Relaxed structures from a DFT study of a Si dangling bond (backed by three Si) near the interface of SiO2 on Si(001) under 1.5% biaxial tension

They can include metastable forms and reference structures, such as a clean host or a free molecule. Learned potentials proposed many of the starting structures, and made any amorphous part.

A periodic cell (H5O69Si133, charge -1), relaxed in r2SCAN:
207
Lattice="11.0519 0 0 0 11.0519 0 0.5807 0.1501 29.684" pbc="T T T"
O 2.851 8.323 0.165
O 8.437 2.754 0.269
Si 7.538 7.444 0.535
Si 1.689 7.228 0.622
Si 4 9.433 0.646
Si 1.314 1.296 0.723
Si 4.45 4.176 0.665
Si 9.219 9.182 0.71
Si 7.355 1.609 0.787
Si 9.53 3.854 0.873
Si 2.866 5.514 1.853
Si 8.394 5.667 1.921
Si 0.068 8.337 1.936
Si 5.73 8.29 1.863
Si 2.87 0.022 1.969
Si 8.421 10.999 2.048
Si 5.76 2.825 2.059
Si 11.086 2.658 2.153
Si 4.31 6.897 3.221
Si 4.288 1.41 3.305
Si 1.505 4.147 3.29
Si 9.846 6.883 3.318
Si 1.46 9.702 3.316
Si 6.934 9.702 3.334
Si 7.094 4.255 3.366
Si 9.76 1.282 3.472
Si 2.896 2.786 4.646
Si 2.898 8.287 4.585
Si 8.398 8.294 4.607
Si 5.629 0.048 4.703
Si 8.418 2.787 4.703
Si 0.168 5.527 4.679
Si 5.639 5.565 4.675
Si 0.132 11.016 4.763
Si 1.516 1.4 6.023
Si 7.018 1.424 6.043
Si 9.828 4.148 6.027
Si 4.27 4.169 6.013
Si 1.546 6.92 6
Si 7.037 6.941 6.008
Si 9.762 9.638 6.035
Si 4.244 9.677 5.992
Si 8.422 5.536 7.341
Si 11.18 8.274 7.348
Si 5.646 2.8 7.373
Si 11.19 2.768 7.383
Si 2.904 5.548 7.373
Si 5.644 8.319 7.353
Si 2.881 11.057 7.355
Si 8.406 11.068 7.369
Si 4.26 1.404 8.686
Si 9.794 1.388 8.732
Si 1.524 4.15 8.715
Si 7.045 4.17 8.711
Si 4.285 6.933 8.727
Si 9.808 6.897 8.697
Si 1.491 9.675 8.697
Si 7.012 9.701 8.715
Si 5.622 0.052 10.045
Si 11.184 5.516 10.048
Si 8.409 8.283 10.014
Si 2.913 2.775 10.061
Si 8.409 2.784 10.077
Si 5.681 5.549 10.066
Si 2.878 8.318 10.06
Si 11.18 11.046 10.066
Si 1.537 1.379 11.396
Si 6.978 1.427 11.417
Si 4.308 4.159 11.412
Si 9.813 4.158 11.423
Si 1.517 6.887 11.389
Si 7.062 6.927 11.417
Si 9.769 9.644 11.371
Si 4.244 9.741 11.401
Si 11.22 2.755 12.717
Si 2.944 5.542 12.745
Si 11.128 8.22 12.701
Si 5.651 8.354 12.678
Si 8.337 11.018 12.664
Si 5.646 2.824 12.849
Si 8.442 5.544 12.794
Si 2.886 11.094 12.823
Si 9.743 1.339 13.909
Si 1.447 9.583 13.999
Si 1.579 4.128 14.068
Si 4.328 7.003 14.051
Si 6.984 9.68 14.092
Si 4.265 1.447 14.24
Si 7.07 4.225 14.204
Si 9.811 6.9 14.188
Si 11.033 10.923 15.224
Si 8.515 2.718 15.368
Si 11.269 5.466 15.437
Si 2.849 8.292 15.378
Si 5.822 5.847 15.49
Si 8.376 8.331 15.468
Si 5.671 11.076 15.513
Si 3.081 3.042 15.594
O 1.05 0.899 15.934
Si 10.271 3.691 16.617
Si 7.388 1.173 16.745
Si 4.256 4.716 16.703
Si 1.806 6.651 16.738
Si 4.089 9.76 16.71
Si 9.518 9.915 16.723
Si 0.831 2.04 17.061
O 2.345 2.645 17.065
Si 7.009 7.242 17.056
O 3.04 5.693 17.27
O 8.468 11.081 17.259
H 3.192 10.684 17.464
O 6.859 2.058 18.02
O 5.079 4.062 17.956
H 9.869 4.067 17.989
O 1.035 7.296 18.029
O 10.123 9.123 18.034
Si 5.489 8.663 18.184
O 11.396 1.242 18.384
Si 6.402 3.472 18.67
O 7.636 4.542 18.673
O 9.655 6.561 18.75
Si 10.731 7.793 18.753
Si 8.079 6.11 18.918
O 6.102 9.953 19.026
O 4.904 7.637 19.339
Si 11.131 1.226 19.973
O 5.949 3.165 20.177
O 11.149 8.256 20.249
O 9.534 1.168 20.313
O 0.754 2.575 20.531
O 7.814 6.367 20.515
Si 5.801 10.535 20.515
O 4.842 0.783 20.566
O 0.719 10.897 20.561
O 3.36 2.912 20.803
Si 4.689 7.788 20.945
Si 4.847 2.342 21.022
O 1.749 4.986 21.125
O 7.218 10.997 21.119
Si 11.101 9.562 21.208
O 3.161 7.349 21.26
O 5.048 9.335 21.328
Si 8.761 0.252 21.422
Si 1.901 3.363 21.356
O 9.538 9.886 21.507
O 5.649 6.816 21.803
Si 7.128 6.19 21.982
Si 2.437 6.13 22.054
O 7.064 4.631 22.452
O 5.343 2.539 22.551
O 0.816 9.238 22.584
O 8.848 1.032 22.822
O 1.648 2.92 22.883
O 3.581 5.323 22.866
O 1.39 6.742 23.117
O 7.888 7.039 23.134
Si 6.305 3.538 23.399
H 2.07 3.389 23.612
Si 0.712 8.085 23.716
O 10.229 7.761 24.02
O 7.317 2.599 24.245
Si 8.224 1.25 24.29
O 5.394 4.376 24.441
Si 4.01 5.199 24.412
Si 8.761 7.311 24.477
O 7.356 10.968 24.682
O 4.189 6.67 25.042
O 2.788 4.345 25.064
O 1.432 8.582 25.059
O 9.485 1.506 25.27
O 8.86 5.91 25.299
O 8.152 8.525 25.38
O 5.624 8.911 25.457
H 2.881 10.615 25.474
Si 7.048 9.692 25.664
O 0.819 2.755 25.889
Si 4.705 7.747 26.149
Si 2.235 9.483 26.148
Si 10.378 2.28 26.378
Si 2.098 3.636 26.355
O 9.576 3.662 26.72
Si 9.151 5.24 26.754
O 3.399 8.499 26.761
O 3.236 2.698 27.009
O 5.452 4.186 27.144
O 7.036 10.351 27.148
O 5.562 6.875 27.225
O 1.198 10.076 27.247
O 1.677 4.819 27.354
O 10.39 6.083 27.405
O 5.455 1.464 27.457
O 10.619 1.177 27.55
O 7.769 5.368 27.577
Si 4.683 2.866 27.719
Si 6.181 5.489 27.826
Si 6.245 0.245 28.209
Si 0.613 5.595 28.296
Si 11.271 10.901 28.261
O 10.146 9.893 28.846
O 1.438 6.802 28.988
O 5.188 10.357 29
O 7.317 0.97 29.171
O 4.491 3.169 29.299
O 11.08 4.524 29.34
H 2.434 2.378 29.411
O 5.869 5.403 29.415
O 1.053 0.324 29.553

A periodic cell (H5O69Si133, net moment 1 μB), relaxed in r2SCAN:
207
Lattice="11.0519 0 0 0 11.0519 0 0.5807 0.1501 29.684" pbc="T T T"
O 2.862 8.313 0.158
O 8.457 2.734 0.26
Si 4.467 4.18 0.648
Si 1.706 7.211 0.612
Si 3.988 9.442 0.625
Si 1.328 1.267 0.7
Si 9.302 9.228 0.707
Si 7.365 1.594 0.768
Si 7.614 7.481 0.827
Si 9.573 3.808 0.851
Si 2.877 5.498 1.846
Si 0.1 8.319 1.946
Si 5.672 8.309 1.905
Si 2.876 0.01 1.966
Si 5.766 2.808 2.039
Si 8.452 5.576 1.975
Si 8.433 10.996 2.05
Si 0.068 2.633 2.143
Si 4.302 6.861 3.241
Si 4.301 1.394 3.296
Si 1.521 4.131 3.286
Si 9.871 6.881 3.345
Si 1.477 9.694 3.326
Si 7.085 4.21 3.385
Si 6.965 9.691 3.354
Si 9.79 1.267 3.47
Si 2.909 2.767 4.646
Si 2.905 8.268 4.598
Si 8.414 8.278 4.64
Si 5.633 0.026 4.706
Si 8.433 2.759 4.709
Si 0.18 5.5 4.689
Si 5.65 5.542 4.689
Si 0.148 11 4.773
Si 1.532 1.384 6.03
Si 7.032 1.396 6.046
Si 4.279 4.145 6.021
Si 9.837 4.124 6.035
Si 1.554 6.9 6.01
Si 7.046 6.918 6.024
Si 4.254 9.655 6
Si 9.781 9.626 6.053
Si 0.151 2.747 7.391
Si 5.658 2.775 7.377
Si 2.913 5.526 7.381
Si 8.434 5.512 7.352
Si 5.653 8.299 7.364
Si 11.193 8.254 7.361
Si 2.893 11.04 7.363
Si 8.418 11.049 7.382
Si 4.273 1.383 8.694
Si 9.806 1.37 8.741
Si 1.535 4.13 8.725
Si 7.057 4.145 8.719
Si 4.294 6.912 8.735
Si 9.82 6.875 8.706
Si 1.505 9.656 8.707
Si 7.022 9.681 8.725
Si 8.42 8.262 10.021
Si 2.925 2.754 10.068
Si 8.421 2.764 10.086
Si 5.69 5.526 10.071
Si 11.196 5.496 10.057
Si 2.89 8.299 10.07
Si 11.192 11.026 10.073
Si 5.633 11.084 10.054
Si 1.549 1.359 11.403
Si 6.989 1.408 11.424
Si 4.318 4.139 11.42
Si 9.825 4.139 11.432
Si 1.528 6.868 11.398
Si 7.072 6.905 11.42
Si 9.78 9.624 11.376
Si 4.256 9.722 11.41
Si 11.232 2.736 12.724
Si 11.139 8.202 12.707
Si 5.663 8.334 12.684
Si 8.348 10.998 12.669
Si 2.955 5.524 12.752
Si 8.452 5.526 12.8
Si 2.897 11.076 12.831
Si 5.657 2.805 12.856
Si 9.753 1.32 13.914
Si 1.458 9.565 14.005
Si 1.589 4.111 14.074
Si 4.339 6.985 14.057
Si 6.996 9.662 14.097
Si 4.277 1.429 14.245
Si 7.08 4.207 14.21
Si 9.822 6.882 14.193
Si 11.044 10.906 15.23
Si 8.527 2.701 15.373
Si 11.28 5.449 15.442
Si 2.861 8.275 15.384
Si 5.834 5.83 15.495
Si 8.39 8.315 15.472
Si 5.683 11.059 15.516
Si 3.092 3.025 15.6
O 1.062 0.888 15.929
Si 10.282 3.675 16.622
Si 4.266 4.7 16.709
Si 1.815 6.636 16.745
Si 4.099 9.747 16.713
Si 9.53 9.9 16.73
Si 7.399 1.157 16.751
Si 0.842 2.024 17.063
O 2.357 2.628 17.068
Si 7.021 7.227 17.058
O 3.05 5.677 17.272
O 8.478 11.065 17.261
H 3.2 10.673 17.461
O 6.868 2.043 18.022
O 5.09 4.047 17.959
H 9.877 4.052 17.992
O 1.045 7.281 18.033
O 10.133 9.107 18.039
Si 5.504 8.652 18.185
O 11.405 1.219 18.381
Si 6.413 3.457 18.673
O 7.647 4.527 18.673
O 9.665 6.545 18.754
Si 10.74 7.777 18.76
Si 8.089 6.094 18.92
O 6.118 9.942 19.026
O 4.917 7.625 19.336
Si 11.136 1.21 19.97
O 5.959 3.153 20.18
O 9.538 1.153 20.307
O 11.157 8.239 20.256
O 0.757 2.562 20.525
O 7.817 6.354 20.515
Si 5.807 10.527 20.513
O 4.845 0.773 20.557
O 0.723 10.884 20.564
O 3.365 2.904 20.795
Si 4.695 7.782 20.94
Si 4.85 2.33 21.016
O 1.752 4.975 21.118
O 7.219 10.993 21.128
O 3.164 7.342 21.25
Si 11.104 9.55 21.209
Si 1.904 3.351 21.345
O 5.051 9.327 21.324
Si 8.766 0.24 21.418
O 9.54 9.872 21.507
O 5.652 6.812 21.805
Si 2.443 6.121 22.038
Si 7.128 6.179 21.978
O 5.342 2.523 22.549
O 7.059 4.623 22.454
O 0.814 9.228 22.591
O 8.864 1.02 22.821
O 1.654 2.91 22.875
O 3.594 5.318 22.85
O 1.405 6.729 23.114
O 7.89 7.024 23.134
Si 6.302 3.523 23.392
H 2.081 3.386 23.595
Si 0.719 8.066 23.712
O 10.239 7.729 24.027
O 7.319 2.59 24.241
Si 8.233 1.247 24.281
O 5.389 4.353 24.443
Si 4.017 5.193 24.393
Si 8.766 7.295 24.47
O 7.371 10.965 24.686
O 2.781 4.358 25.05
O 4.208 6.657 25.039
O 1.433 8.56 25.063
O 9.488 1.512 25.273
O 8.851 5.898 25.308
O 8.163 8.511 25.381
O 5.635 8.906 25.446
H 2.892 10.6 25.447
Si 7.062 9.681 25.649
O 0.823 2.761 25.903
Si 4.718 7.741 26.135
Si 2.249 9.471 26.128
Si 2.113 3.64 26.339
Si 10.379 2.284 26.377
O 9.573 3.662 26.744
Si 9.163 5.244 26.759
O 3.414 8.493 26.755
O 3.268 2.71 26.982
O 5.516 4.176 27.145
O 7.046 10.324 27.146
O 5.58 6.879 27.226
O 1.223 10.078 27.239
O 1.708 4.815 27.359
O 10.409 6.084 27.406
O 5.473 1.459 27.456
O 10.625 1.173 27.551
O 7.809 5.431 27.632
Si 4.71 2.869 27.7
Si 6.205 5.495 27.822
Si 6.261 0.234 28.191
Si 11.284 10.894 28.236
Si 0.636 5.589 28.282
O 10.16 9.867 28.821
O 1.444 6.801 28.987
O 5.204 10.351 28.995
O 7.34 0.945 29.16
O 4.499 3.186 29.278
O 11.102 4.518 29.332
H 2.454 2.321 29.366
O 5.892 5.423 29.418
O 1.031 0.294 29.566

A periodic cell (H5O69Si133, charge +1), relaxed in r2SCAN:
207
Lattice="11.0519 0 0 0 11.0519 0 0.5807 0.1501 29.684" pbc="T T T"
O 2.867 8.32 0.156
O 8.454 2.752 0.262
Si 4.468 4.19 0.633
Si 1.71 7.213 0.598
Si 3.967 9.473 0.604
Si 1.318 1.265 0.676
Si 9.359 9.286 0.709
Si 7.362 1.604 0.755
Si 9.591 3.803 0.841
Si 7.644 7.532 1.058
Si 2.871 5.496 1.835
Si 0.118 8.327 1.947
Si 5.613 8.308 1.919
Si 2.864 0.02 1.96
Si 5.757 2.807 2.026
Si 8.45 5.543 2.015
Si 8.446 11.019 2.047
Si 0.077 2.631 2.137
Si 4.301 1.389 3.285
Si 1.528 4.126 3.279
Si 4.282 6.838 3.256
Si 1.485 9.7 3.331
Si 7.067 4.183 3.402
Si 9.88 6.906 3.36
Si 7.008 9.672 3.35
Si 9.805 1.271 3.476
Si 2.913 2.76 4.644
Si 2.897 8.264 4.606
Si 8.437 2.746 4.716
Si 0.178 5.48 4.687
Si 5.646 5.534 4.699
Si 8.429 8.275 4.673
Si 5.623 11.056 4.693
Si 0.155 10.999 4.779
Si 1.538 1.383 6.033
Si 7.033 1.373 6.039
Si 4.274 4.135 6.026
Si 9.833 4.118 6.04
Si 1.543 6.895 6.01
Si 7.043 6.908 6.033
Si 4.255 9.642 6.003
Si 9.793 9.632 6.07
Si 0.154 2.743 7.394
Si 5.655 2.758 7.373
Si 2.906 5.518 7.382
Si 8.434 5.505 7.358
Si 11.194 8.249 7.371
Si 5.653 8.292 7.37
Si 2.897 11.037 7.365
Si 8.418 11.043 7.392
Si 4.275 1.374 8.701
Si 9.806 1.368 8.745
Si 1.533 4.125 8.731
Si 7.058 4.131 8.717
Si 4.289 6.906 8.737
Si 9.82 6.867 8.712
Si 1.512 9.649 8.71
Si 7.021 9.674 8.731
Si 8.42 8.255 10.023
Si 2.925 2.749 10.072
Si 8.422 2.758 10.091
Si 5.685 5.513 10.065
Si 11.195 5.49 10.063
Si 2.892 8.293 10.076
Si 11.194 11.022 10.072
Si 5.635 11.076 10.06
Si 1.549 1.353 11.405
Si 6.989 1.403 11.428
Si 4.318 4.134 11.423
Si 9.823 4.135 11.437
Si 1.528 6.863 11.401
Si 7.069 6.896 11.418
Si 9.78 9.618 11.376
Si 4.257 9.715 11.415
Si 11.231 2.731 12.726
Si 11.138 8.197 12.709
Si 5.664 8.325 12.685
Si 8.348 10.992 12.669
Si 2.955 5.519 12.754
Si 8.45 5.521 12.802
Si 2.897 11.07 12.833
Si 5.658 2.8 12.858
Si 9.751 1.314 13.914
Si 1.458 9.559 14.006
Si 1.59 4.106 14.076
Si 4.338 6.979 14.06
Si 6.998 9.655 14.098
Si 4.277 1.425 14.246
Si 7.079 4.203 14.213
Si 9.819 6.879 14.194
Si 11.045 10.902 15.23
Si 8.527 2.697 15.373
Si 11.278 5.445 15.442
Si 2.861 8.272 15.384
Si 5.835 5.828 15.496
Si 8.389 8.31 15.473
Si 5.683 11.054 15.514
Si 3.093 3.02 15.601
O 1.061 0.891 15.918
Si 10.282 3.671 16.623
Si 4.266 4.697 16.712
Si 1.814 6.633 16.747
Si 4.098 9.746 16.712
Si 9.531 9.897 16.733
Si 7.397 1.154 16.752
Si 0.842 2.018 17.062
O 2.357 2.624 17.066
Si 7.021 7.224 17.06
O 3.048 5.674 17.269
O 8.477 11.062 17.257
H 3.196 10.677 17.451
O 6.867 2.041 18.019
O 5.092 4.045 17.957
H 9.875 4.051 17.991
O 1.043 7.279 18.032
O 10.132 9.103 18.038
Si 5.504 8.654 18.186
O 11.401 1.207 18.372
Si 6.414 3.455 18.675
O 7.649 4.524 18.669
O 9.665 6.542 18.752
Si 10.739 7.774 18.762
Si 8.091 6.09 18.921
O 6.119 9.944 19.022
O 4.917 7.625 19.333
Si 11.136 1.208 19.964
O 5.96 3.154 20.181
O 9.538 1.154 20.302
O 11.155 8.239 20.257
O 0.758 2.563 20.507
O 7.815 6.352 20.513
Si 5.806 10.53 20.509
O 4.844 0.775 20.55
O 0.723 10.884 20.563
O 3.364 2.907 20.791
Si 4.692 7.786 20.937
Si 4.847 2.33 21.013
O 1.752 4.978 21.105
O 7.218 10.995 21.125
O 3.161 7.348 21.243
Si 11.102 9.552 21.208
Si 1.9 3.353 21.332
O 5.05 9.33 21.32
Si 8.765 0.243 21.414
O 9.539 9.875 21.509
O 5.649 6.817 21.804
Si 2.441 6.123 22.026
Si 7.122 6.181 21.974
O 5.337 2.522 22.547
O 7.051 4.627 22.457
O 0.809 9.228 22.592
O 8.861 1.027 22.816
O 3.592 5.322 22.84
O 1.641 2.917 22.864
O 1.405 6.726 23.109
O 7.887 7.025 23.132
Si 6.294 3.525 23.389
H 2.067 3.4 23.578
Si 0.718 8.062 23.705
O 10.242 7.72 24.034
O 7.312 2.595 24.244
Si 8.229 1.257 24.272
O 5.378 4.35 24.445
Si 4.013 5.2 24.381
Si 8.764 7.295 24.463
O 7.372 10.972 24.687
O 2.771 4.376 25.045
O 4.211 6.66 25.038
O 1.432 8.555 25.061
O 9.482 1.526 25.272
O 8.839 5.9 25.312
O 8.164 8.512 25.38
O 5.635 8.913 25.442
H 2.89 10.604 25.435
Si 7.065 9.684 25.636
O 0.82 2.77 25.91
Si 4.719 7.748 26.126
Si 2.252 9.471 26.112
Si 2.115 3.648 26.328
Si 10.373 2.294 26.371
O 9.57 3.671 26.76
Si 9.162 5.255 26.759
O 3.417 8.501 26.753
O 3.278 2.724 26.968
O 5.542 4.182 27.147
O 7.051 10.32 27.144
O 5.582 6.891 27.228
O 1.229 10.082 27.233
O 1.715 4.813 27.368
O 10.412 6.096 27.404
O 10.619 1.178 27.548
O 5.481 1.47 27.453
Si 4.717 2.881 27.685
O 7.823 5.468 27.66
Si 6.213 5.511 27.818
Si 6.271 0.242 28.173
Si 11.282 10.896 28.213
Si 0.642 5.601 28.268
O 10.157 9.857 28.806
O 1.446 6.817 28.977
O 5.213 10.365 28.994
O 7.352 0.945 29.151
H 2.449 2.302 29.33
O 4.495 3.199 29.266
O 11.105 4.548 29.341
O 5.899 5.44 29.42
O 1.004 0.284 29.569

A periodic cell (H5O69Si133, charge +1), relaxed in HSE06:
207
Lattice="11.0519 0 0 0 11.0519 0 0.5807 0.1501 29.684" pbc="T T T"
O 2.873 8.313 0.179
O 8.448 2.756 0.285
Si 4.473 4.202 0.644
Si 1.716 7.206 0.615
Si 3.965 9.472 0.62
Si 1.317 1.258 0.694
Si 9.38 9.31 0.735
Si 7.356 1.608 0.768
Si 9.592 3.798 0.854
Si 7.663 7.552 1.152
Si 2.88 5.502 1.855
Si 5.604 8.318 1.948
Si 2.856 0.011 1.978
Si 5.752 2.809 2.037
Si 8.459 5.529 2.041
Si 0.126 8.324 1.963
Si 8.441 11.03 2.065
Si 0.077 2.629 2.15
Si 4.295 1.39 3.293
Si 1.526 4.13 3.287
Si 4.279 6.842 3.279
Si 7.058 4.183 3.418
Si 9.88 6.91 3.37
Si 1.484 9.697 3.35
Si 7.004 9.685 3.366
Si 9.801 1.278 3.49
Si 2.895 8.264 4.622
Si 8.43 2.75 4.726
Si 2.909 2.764 4.65
Si 0.177 5.484 4.696
Si 5.643 5.537 4.712
Si 8.426 8.281 4.678
Si 5.618 11.063 4.705
Si 0.151 11.003 4.787
Si 1.534 1.388 6.037
Si 7.028 1.379 6.046
Si 4.269 4.138 6.031
Si 9.828 4.122 6.044
Si 1.54 6.896 6.018
Si 7.04 6.913 6.037
Si 4.25 9.647 6.01
Si 9.789 9.637 6.073
Si 0.149 2.748 7.393
Si 5.651 2.764 7.373
Si 2.902 5.52 7.384
Si 8.431 5.511 7.357
Si 5.65 8.298 7.371
Si 11.189 8.252 7.37
Si 2.892 11.042 7.364
Si 8.413 11.047 7.391
Si 4.27 1.381 8.695
Si 9.801 1.373 8.74
Si 1.527 4.13 8.727
Si 7.052 4.138 8.712
Si 4.284 6.91 8.732
Si 9.815 6.874 8.707
Si 1.504 9.655 8.704
Si 7.017 9.68 8.728
Si 8.415 8.261 10.014
Si 2.92 2.753 10.061
Si 8.415 2.763 10.081
Si 5.681 5.52 10.056
Si 11.19 5.497 10.054
Si 2.885 8.299 10.065
Si 11.188 11.027 10.062
Si 5.629 11.083 10.051
Si 1.543 1.358 11.389
Si 6.983 1.409 11.417
Si 4.312 4.139 11.406
Si 9.816 4.142 11.42
Si 1.522 6.87 11.39
Si 7.062 6.903 11.404
Si 9.775 9.625 11.362
Si 4.248 9.722 11.399
Si 11.224 2.738 12.701
Si 2.952 5.525 12.735
Si 11.132 8.207 12.694
Si 5.654 8.332 12.664
Si 8.343 10.995 12.652
Si 5.649 2.807 12.84
Si 8.442 5.527 12.78
Si 2.89 11.076 12.814
Si 9.748 1.323 13.887
Si 1.58 4.111 14.046
Si 4.332 6.986 14.038
Si 1.453 9.57 13.989
Si 6.985 9.659 14.074
Si 4.266 1.43 14.224
Si 7.069 4.213 14.187
Si 9.807 6.886 14.169
Si 11.03 10.908 15.207
Si 8.518 2.704 15.333
Si 11.272 5.454 15.401
Si 2.858 8.278 15.361
Si 8.366 8.307 15.449
Si 5.825 5.834 15.474
Si 5.674 11.06 15.487
Si 3.076 3.025 15.573
O 1.034 0.879 15.928
Si 10.269 3.684 16.574
Si 7.39 1.164 16.713
Si 4.252 4.7 16.679
Si 1.804 6.636 16.712
Si 4.097 9.75 16.689
Si 9.508 9.897 16.69
Si 0.822 2.034 17.042
O 2.337 2.631 17.03
Si 7.006 7.226 17.047
O 3.035 5.677 17.23
O 8.464 11.068 17.211
H 3.193 10.68 17.421
O 5.087 4.053 17.92
H 9.849 4.08 17.933
O 6.863 2.06 17.973
O 1.022 7.277 17.99
O 10.119 9.1 17.986
Si 5.492 8.661 18.174
O 11.379 1.27 18.374
Si 6.402 3.461 18.643
O 7.633 4.532 18.657
O 9.651 6.555 18.735
Si 10.727 7.783 18.723
Si 8.083 6.094 18.908
O 6.101 9.949 19.012
O 4.907 7.638 19.325
Si 11.121 1.239 19.962
O 5.937 3.146 20.142
O 11.154 8.266 20.207
O 9.528 1.181 20.312
O 4.833 0.774 20.547
O 0.743 2.582 20.529
O 7.819 6.35 20.503
Si 5.798 10.534 20.499
O 0.709 10.907 20.535
O 3.352 2.906 20.787
Si 4.695 7.792 20.928
Si 4.836 2.332 20.992
O 1.754 4.983 21.127
O 7.211 11.003 21.105
O 3.17 7.347 21.243
Si 11.093 9.569 21.166
Si 1.897 3.359 21.343
O 5.049 9.335 21.314
Si 8.755 0.246 21.401
O 9.529 9.88 21.463
O 5.662 6.832 21.79
Si 2.44 6.138 22.035
Si 7.13 6.187 21.964
O 7.045 4.636 22.447
O 5.335 2.536 22.52
O 0.792 9.243 22.552
O 8.853 0.993 22.821
O 1.653 2.914 22.873
O 3.584 5.346 22.862
O 1.397 6.757 23.1
O 7.901 7.019 23.127
Si 6.289 3.529 23.369
H 2.08 3.395 23.584
Si 0.711 8.097 23.681
O 10.239 7.759 24.031
O 7.306 2.593 24.213
Si 8.219 1.256 24.267
O 5.375 4.342 24.434
Si 4.014 5.196 24.394
Si 8.768 7.313 24.457
O 7.357 10.984 24.706
O 1.433 8.611 25.024
O 2.777 4.366 25.057
O 4.219 6.648 25.061
O 9.469 1.542 25.264
O 8.867 5.929 25.318
O 8.15 8.524 25.369
O 5.627 8.914 25.465
H 2.897 10.638 25.467
Si 7.053 9.691 25.646
O 0.817 2.766 25.916
Si 4.708 7.748 26.139
Si 2.243 9.491 26.106
Si 2.106 3.649 26.335
Si 10.365 2.299 26.363
O 3.395 8.502 26.74
O 9.574 3.684 26.75
Si 9.161 5.265 26.76
O 3.262 2.733 26.997
O 5.525 4.186 27.158
O 1.209 10.081 27.229
O 7.033 10.33 27.154
O 5.562 6.895 27.251
O 1.687 4.819 27.36
O 10.394 6.099 27.444
O 10.602 1.174 27.534
O 5.464 1.478 27.486
O 7.808 5.469 27.637
Si 4.703 2.89 27.705
Si 6.202 5.513 27.822
Si 6.263 0.249 28.191
Si 11.273 10.903 28.21
Si 0.634 5.597 28.285
O 10.158 9.866 28.831
O 1.45 6.796 29.004
O 5.217 10.368 29.02
O 7.345 0.949 29.168
O 4.483 3.222 29.281
H 2.48 2.3 29.372
O 11.108 4.541 29.359
O 5.912 5.439 29.427
O 1.001 0.305 29.556
